Relaxed crystal structures

Ag2CuRuO4 (P2/m), relaxed in r2SCAN+U:
{"group": "P2/m", "cell": {"a": 5.491, "b": 2.97, "c": 6.597, "beta": 109.44}, "sites": [["Ag", "1a", 0, 0, 0], ["Ag", "1e", 0.5, 0.5, 0], ["Cu", "1f", 0, 0.5, 0.5], ["Ru", "1g", 0.5, 0, 0.5], ["O", "2m", 0.1189, 0, 0.3516], ["O", "2n", 0.448, 0.5, 0.6805]]}

CuFeAu2O4 (P2/m), relaxed in r2SCAN+U:
{"group": "P2/m", "cell": {"a": 5.17, "b": 3.071, "c": 6.38, "beta": 106.69}, "sites": [["Au", "1a", 0, 0, 0], ["Au", "1e", 0.5, 0.5, 0], ["Cu", "1f", 0, 0.5, 0.5], ["Fe", "1g", 0.5, 0, 0.5], ["O", "2m", 0.1103, 0, 0.3283], ["O", "2n", 0.3886, 0.5, 0.6674]]}

CuAu2RuO4 (P2/m), relaxed in r2SCAN+U:
{"group": "P2/m", "cell": {"a": 5.495, "b": 2.982, "c": 6.439, "beta": 106.94}, "sites": [["Au", "1a", 0, 0, 0], ["Au", "1e", 0.5, 0.5, 0], ["Cu", "1f", 0, 0.5, 0.5], ["Ru", "1g", 0.5, 0, 0.5], ["O", "2m", 0.1247, 0, 0.3452], ["O", "2n", 0.428, 0.5, 0.6767]]}

Ag2GaCrO4 (P2/m), relaxed in r2SCAN+U:
{"group": "P2/m", "cell": {"a": 5.19, "b": 2.985, "c": 6.433, "beta": 105.66}, "sites": [["Ag", "1a", 0, 0, 0], ["Ag", "1e", 0.5, 0.5, 0], ["Ga", "1f", 0, 0.5, 0.5], ["Cr", "1g", 0.5, 0, 0.5], ["O", "2m", 0.1121, 0, 0.3389], ["O", "2n", 0.386, 0.5, 0.6613]]}

Ag2CuTiO4 (P2/m), relaxed in r2SCAN+U:
{"group": "P2/m", "cell": {"a": 5.511, "b": 2.968, "c": 6.538, "beta": 110.15}, "sites": [["Ag", "1a", 0, 0, 0], ["Ag", "1e", 0.5, 0.5, 0], ["Cu", "1f", 0, 0.5, 0.5], ["Ti", "1g", 0.5, 0, 0.5], ["O", "2m", 0.1144, 0, 0.3492], ["O", "2n", 0.4615, 0.5, 0.6788]]}

Ag2CuRuO4 (P2/m), relaxed in r2SCANh:
{"group": "P2/m", "cell": {"a": 5.482, "b": 2.994, "c": 6.581, "beta": 110.67}, "sites": [["Ag", "1a", 0, 0, 0], ["Ag", "1e", 0.5, 0.5, 0], ["Cu", "1f", 0, 0.5, 0.5], ["Ru", "1g", 0.5, 0, 0.5], ["O", "2m", 0.1164, 0, 0.3544], ["O", "2n", 0.4571, 0.5, 0.6815]]}
